Relaxed structures: Fm-3m NaI(100) on F-43m ScAuSn(110)

3 cells of NaI(100) on 2 of ScAuSn(110), with [011] along [1-10]; the film is strained by +1.1% and −4.7% in the plane and +1.1% along its normal. The learned potential PET-MAD placed the film on the substrate, for up to three pairs of terminations. DFT then relaxed up to 6 Å on each side of the interface, with the rest of the substrate held and the rest of the film rigid, and the same atoms of each slab alone.

The interface (20 Au, 18 I, 18 Na, 20 Sc and 20 Sn atoms), relaxed in r2SCAN+rVV10:
96
Lattice="4.5607 0 0 0 12.8997 0 0 0 53.76" pbc="T T F"
Sn 2.275 0.13 6.791
Sn 2.275 6.58 6.791
Sc 2.279 3.28 7.122
Au 4.56 4.958 7.071
Sc 2.279 9.73 7.122
Au 4.56 11.408 7.071
Sc 0.002 0.005 9.287
Au 2.281 1.576 9.314
Sn 4.559 3.204 9.299
Sc 0.002 6.455 9.287
Au 2.281 8.026 9.314
Sn 4.559 9.654 9.299
Sn 2.28 0 11.586
Sc 2.28 3.225 11.586
Au 0 4.837 11.586
Sn 2.28 6.45 11.586
Sc 2.28 9.675 11.586
Au 0 11.287 11.586
Sc 0 0 13.866
Au 2.28 1.613 13.866
Sn 0 3.225 13.866
Sc 0 6.45 13.866
Au 2.28 8.062 13.866
Sn 0 9.675 13.866
Sn 2.28 0 16.147
Sc 2.28 3.225 16.147
Au 0 4.837 16.147
Sn 2.28 6.45 16.147
Sc 2.28 9.675 16.147
Au 0 11.287 16.147
Sc 0 0 18.427
Au 2.28 1.613 18.427
Sn 0 3.225 18.427
Sc 0 6.45 18.427
Au 2.28 8.062 18.427
Sn 0 9.675 18.427
Sn 2.28 0 20.707
Sc 2.28 3.225 20.707
Au 0 4.837 20.707
Sn 2.28 6.45 20.707
Sc 2.28 9.675 20.707
Au 0 11.287 20.707
Sc 0 0 22.988
Au 2.28 1.613 22.988
Sn 0 3.225 22.988
Sc 0 6.45 22.988
Au 2.28 8.062 22.988
Sn 0 9.675 22.988
Sc 2.281 3.268 25.235
Au 0.001 11.277 25.224
Sn 2.281 12.824 25.219
Au 0.001 4.863 25.3
Sn 2.281 6.446 25.3
Sc 2.281 9.671 25.286
Sn 0.002 2.927 27.298
Au 2.282 1.484 27.397
Sc 0.002 6.591 27.545
Au 2.283 8.095 27.533
Sn 0.002 9.731 27.596
Sc 0.002 12.759 27.66
Na 2.285 10.6 29.925
I 0.005 4.905 30.105
Na 2.287 2.336 30.333
I 0.006 0.087 30.626
Na 2.286 7.008 30.796
I 0.006 8.932 31.296
I 2.289 2.47 33.656
Na 0.009 0.245 33.995
Na 0.008 4.584 34.123
I 2.289 6.673 34.086
I 2.289 11.091 34.178
Na 0.009 8.941 34.271
I 0.008 0.289 37.318
Na 2.288 2.439 37.318
I 0.008 4.589 37.318
Na 2.288 6.739 37.318
I 0.008 8.889 37.318
Na 2.288 11.039 37.318
Na 0.008 0.289 40.543
I 2.288 2.439 40.543
Na 0.008 4.589 40.543
I 2.288 6.739 40.543
Na 0.008 8.889 40.543
I 2.288 11.039 40.543
I 0.01 0.289 43.721
I 0.01 4.589 43.721
I 0.01 8.889 43.721
Na 2.297 2.442 43.794
Na 2.297 6.742 43.794
Na 2.297 11.042 43.794
Na 0.015 0.29 46.835
Na 0.015 4.59 46.835
Na 0.015 8.89 46.835
I 2.295 2.438 47.032
I 2.295 6.739 47.032
I 2.295 11.038 47.032

The strained slab of Fm-3m NaI(100) alone (18 I and 18 Na atoms), relaxed in r2SCAN+rVV10:
36
Lattice="4.5607 0 0 0 12.8997 0 0 0 30.24" pbc="T T F"
I 0.005 0.293 7.025
I 0.02 4.594 7.022
I 0.009 8.893 7.023
Na 2.303 2.442 7.218
Na 2.301 6.741 7.213
Na 2.287 11.045 7.214
Na 0.004 0.295 10.243
Na 0.005 4.591 10.249
Na 0.01 8.89 10.239
I 2.289 2.448 10.323
I 2.292 6.746 10.324
I 2.292 11.045 10.326
I 0.013 0.299 13.504
Na 2.294 2.449 13.504
I 0.013 4.598 13.504
Na 2.294 6.749 13.504
I 0.013 8.898 13.504
Na 2.294 11.048 13.504
Na 0.013 0.299 16.729
I 2.294 2.449 16.729
Na 0.013 4.598 16.729
I 2.294 6.749 16.729
Na 0.013 8.898 16.729
I 2.294 11.048 16.729
I 0.016 0.299 19.907
I 0.016 4.598 19.907
I 0.016 8.898 19.907
Na 2.302 2.451 19.98
Na 2.302 6.751 19.98
Na 2.302 11.051 19.98
Na 0.021 0.299 23.021
Na 0.021 4.599 23.021
Na 0.021 8.899 23.021
I 2.3 2.448 23.218
I 2.3 6.748 23.218
I 2.3 11.048 23.218
